Relaxed point defects in Ba2NaOsO6 (Fm-3m)

Each is one defect in a periodic cell, named by the atoms that it adds and removes. Nearby atoms may have rearranged, and its site needn't be the most stable one. Unless it was free, the lattice is the bulk crystal's, which may come from another functional.

One O vacancy (Ba12Na6O35Os6, net moment 8 μB), relaxed in r2SCAN:
59
Lattice="8.2772 4.1386 -4.1386 4.1386 -8.2772 -4.1386 -8.2772 4.1386 -4.1386" pbc="T T T"
O 4.868 0.037 -10.772
Ba 2.033 2.157 -10.321
O 4.137 -2.256 -8.382
O 1.947 -0.038 -8.361
Na 0.023 -4.135 -8.268
Os 4.15 -4.138 -8.274
O 6.062 -4.125 -8.273
Na 8.311 -4.14 -8.274
Os 12.365 -4.134 -8.269
O -0.042 -1.879 -8.289
O 8.346 -1.885 -8.333
O -1.838 0.046 -8.267
Os 0.055 0.015 -8.289
Na 4.193 -0.011 -8.346
O 0.072 1.884 -8.265
O 4.235 2.24 -8.317
Na 0.02 4.139 -8.259
O 2.283 4.069 -8.262
O 6.42 -0.041 -8.209
Os 4.182 4.132 -8.24
O 0.022 6.37 -8.238
O 4.153 -4.046 -6.4
O 8.33 -0.06 -6.376
O 0.102 0.011 -6.386
O -4.189 4.136 -6.359
O 4.181 4.079 -6.37
Ba 6.284 -6.028 -6.275
Ba 2.03 -6.075 -6.235
Ba 6.226 -2.064 -6.189
Ba 2.105 -2.044 -6.226
Ba 6.169 1.94 -6.203
Ba 2.105 2.037 -6.215
Ba -2.042 2.064 -6.185
Ba -2.125 6.079 -6.176
Ba -1.961 -1.876 -6.115
Ba 2.124 6.04 -6.137
O -0.052 -4.077 -6.039
O 8.325 -4.109 -6.043
O -4.054 0.032 -5.988
O 4.195 -0.019 -6.035
O 0.01 4.044 -6.007
O 4.118 -6.363 -4.163
O 1.889 -4.095 -4.175
O 2.289 0.005 -4.19
Os 0 -4.134 -4.144
Na 4.178 -4.146 -4.138
O -0.01 -2.24 -4.057
O 4.149 -1.901 -4.119
Na 0.067 0.016 -4.053
Os 4.14 -0.021 -4.125
O 6.022 -0.033 -4.085
O -4.209 1.893 -4.08
O 4.189 1.876 -4.131
O -1.899 4.129 -4.133
O 6.429 4.118 -4.13
O -2.186 0.068 -4.048
O 0.031 2.258 -4.029
Ba 2.138 -2.237 -2.114
O 0.737 -0.005 -1.624
